Relaxed structures: Fm-3m TbAs(100) on C2/m TiO(20-1)

3 cells of TbAs(100) on 2 of TiO(20-1), with [011] along [010]; the film is strained by +1.5% and +0.2% in the plane and +0.0% along its normal. The learned potential PET-MAD placed the film on the substrate, for up to three pairs of terminations. DFT then relaxed up to 6 Å on each side of the interface, with the rest of the substrate held and the rest of the film rigid, and the same atoms of each slab alone.

The interface (12 As, 30 O, 12 Tb and 30 Ti atoms), relaxed in r2SCAN+rVV10:
84
Lattice="4.1283 0 0 0 12.5443 0 0 0 35.84" pbc="T T F"
O 4.122 0.028 7.128
O 2.061 1.86 7.138
O 2.058 6.3 7.128
O 4.125 8.132 7.138
O 4.119 4.126 7.157
Ti 4.124 6.035 7.233
O 2.055 10.398 7.157
Ti 2.06 12.308 7.233
Ti 4.122 2.164 7.269
Ti 2.058 8.437 7.269
Ti 2.06 2.054 9.197
Ti 4.126 4.051 9.2
Ti 2.061 6.241 9.214
O 4.125 6.194 9.203
Ti 4.124 8.326 9.197
Ti 2.062 10.323 9.2
O 2.061 12.466 9.203
Ti 4.125 12.513 9.214
O 2.061 4.139 9.288
O 4.125 10.411 9.288
Ti 4.125 1.941 11.164
Ti 2.061 8.213 11.164
O 2.061 2.069 11.278
O 0 4.072 11.285
O 2.058 6.206 11.286
O 4.125 8.341 11.278
O 2.064 10.344 11.285
O 4.122 12.478 11.286
Ti 2.064 4.197 11.395
Ti 0 10.469 11.395
O 4.127 2.033 13.273
Ti 2.062 2.118 13.336
Ti 4.127 4.135 13.341
Ti 2.062 6.156 13.299
O 2.062 8.281 13.262
Ti 4.127 8.361 13.329
Ti 2.062 10.405 13.314
Ti 4.126 12.451 13.278
O 4.126 6.234 13.437
O 2.062 12.524 13.367
Ti 4.127 10.331 15.162
O 2.062 2.063 15.341
O 4.126 12.438 15.336
Ti 2.062 4.05 15.448
O 4.126 4.252 15.394
O 2.062 6.175 15.387
O 4.127 8.357 15.395
O 2.062 10.508 15.389
Ti 2.062 0.063 15.49
Ti 4.126 6.382 15.575
O 4.126 2.076 17.171
O 4.126 10.456 17.183
Ti 2.062 2.053 17.337
Ti 4.126 0.061 17.379
Ti 2.062 6.339 17.404
Ti 4.127 8.312 17.402
Ti 4.126 4.105 17.456
Ti 2.062 10.652 17.457
O 2.062 4.165 17.597
O 2.062 8.433 17.728
As 4.127 6.327 19.426
As 4.127 2.17 19.952
As 4.127 10.547 19.959
Tb 2.062 4.212 20.106
Tb 2.062 8.469 20.123
Tb 2.062 0.072 20.183
As 2.063 4.281 22.927
As 2.063 8.407 22.94
As 2.063 0.076 22.984
Tb 4.127 2.171 22.958
Tb 4.127 6.342 22.972
Tb 4.127 10.534 22.956
As 4.125 2.166 25.821
As 4.125 6.348 25.821
As 4.125 10.529 25.821
Tb 2.064 0.076 25.851
Tb 2.064 4.258 25.851
Tb 2.064 8.439 25.851
Tb 4.125 2.169 28.635
Tb 4.125 6.35 28.635
Tb 4.125 10.532 28.635
As 2.063 0.077 28.774
As 2.063 4.258 28.774
As 2.063 8.44 28.774

The strained slab of Fm-3m TbAs(100) alone (12 As and 12 Tb atoms), relaxed in r2SCAN+rVV10:
24
Lattice="4.1283 0 0 0 12.5443 0 0 0 22.4" pbc="T T F"
As 4.126 2.094 6.816
As 4.126 6.275 6.816
As 4.126 10.457 6.816
Tb 2.06 0.004 6.958
Tb 2.06 4.186 6.958
Tb 2.06 8.367 6.958
Tb 4.126 2.093 9.736
Tb 4.126 6.274 9.736
Tb 4.126 10.456 9.736
As 2.061 0.002 9.775
As 2.061 4.184 9.775
As 2.061 8.365 9.775
As 4.126 2.09 12.632
As 4.126 6.271 12.632
As 4.126 10.453 12.632
Tb 2.065 0 12.661
Tb 2.065 4.181 12.661
Tb 2.065 8.363 12.661
Tb 4.126 2.092 15.446
Tb 4.126 6.274 15.446
Tb 4.126 10.455 15.446
As 2.064 0.001 15.584
As 2.064 4.182 15.584
As 2.064 8.363 15.584

The interface (12 As, 30 O, 12 Tb and 30 Ti atoms), relaxed in r2SCAN+rVV10:
84
Lattice="4.1283 0 0 0 12.5443 0 0 0 35.84" pbc="T T F"
O 4.12 1.949 6.994
O 2.057 4.112 6.976
O 2.055 8.221 6.994
O 4.121 10.384 6.976
Ti 2.053 2.026 7.322
Ti 2.052 6.131 7.305
Ti 4.117 8.298 7.322
Ti 4.116 12.403 7.305
Ti 4.121 4.067 7.383
Ti 2.057 10.34 7.383
Ti 0 2.046 9.226
Ti 4.124 6.106 9.177
Ti 2.064 8.319 9.226
Ti 2.06 12.378 9.177
O 2.064 1.974 9.32
O 4.118 4.082 9.315
O 2.059 6.196 9.316
O 0 8.246 9.32
O 2.054 10.354 9.315
O 4.123 12.468 9.316
Ti 0.001 4.036 11.341
O 0.001 6.154 11.309
Ti 2.065 10.308 11.341
O 2.065 12.426 11.309
Ti 2.058 1.984 11.361
O 2.063 4.091 11.43
Ti 2.066 6.209 11.375
Ti 4.122 8.256 11.361
O 4.127 10.364 11.43
Ti 0.002 12.481 11.375
Ti 4.126 1.91 13.269
Ti 2.062 8.159 13.27
O 2.062 2.099 13.442
O 4.127 4.037 13.388
O 2.063 6.198 13.435
O 4.126 8.351 13.373
O 2.063 10.309 13.402
O 4.127 12.472 13.388
Ti 4.127 10.478 13.543
Ti 2.063 4.225 13.556
O 4.127 2.01 15.409
Ti 4.127 4.133 15.429
O 2.063 8.303 15.368
Ti 4.127 8.47 15.412
Ti 4.127 12.435 15.389
Ti 2.063 6.179 15.517
Ti 2.063 10.381 15.484
Ti 2.063 2.104 15.586
O 4.127 6.268 15.569
O 2.063 12.487 15.642
O 4.127 8.254 17.308
O 4.127 12.205 17.282
O 4.127 4.353 17.352
Ti 2.063 4.032 17.553
Ti 2.063 0.093 17.736
O 2.064 2.054 17.706
O 2.063 6.141 17.713
Ti 0 6.39 17.737
Ti 4.128 10.157 17.669
O 2.063 10.499 17.698
As 0.001 12.529 20.017
As 0.001 4.252 20.097
As 0.001 8.349 20.085
Tb 2.065 2.136 20.179
Tb 2.064 10.388 20.226
Tb 2.065 6.298 20.256
As 2.066 2.104 23.045
Tb 0.001 0.015 23.062
Tb 0.001 4.206 23.085
As 2.066 6.295 23.09
Tb 0.001 8.376 23.094
As 2.066 10.466 23.064
As 0 0.02 25.946
As 0 4.201 25.946
As 0 8.382 25.946
Tb 2.067 2.111 25.976
Tb 2.067 6.292 25.976
Tb 2.067 10.474 25.976
Tb 0 0.022 28.76
Tb 0 4.204 28.76
Tb 0 8.385 28.76
As 2.066 2.111 28.899
As 2.066 6.293 28.899
As 2.066 10.474 28.899
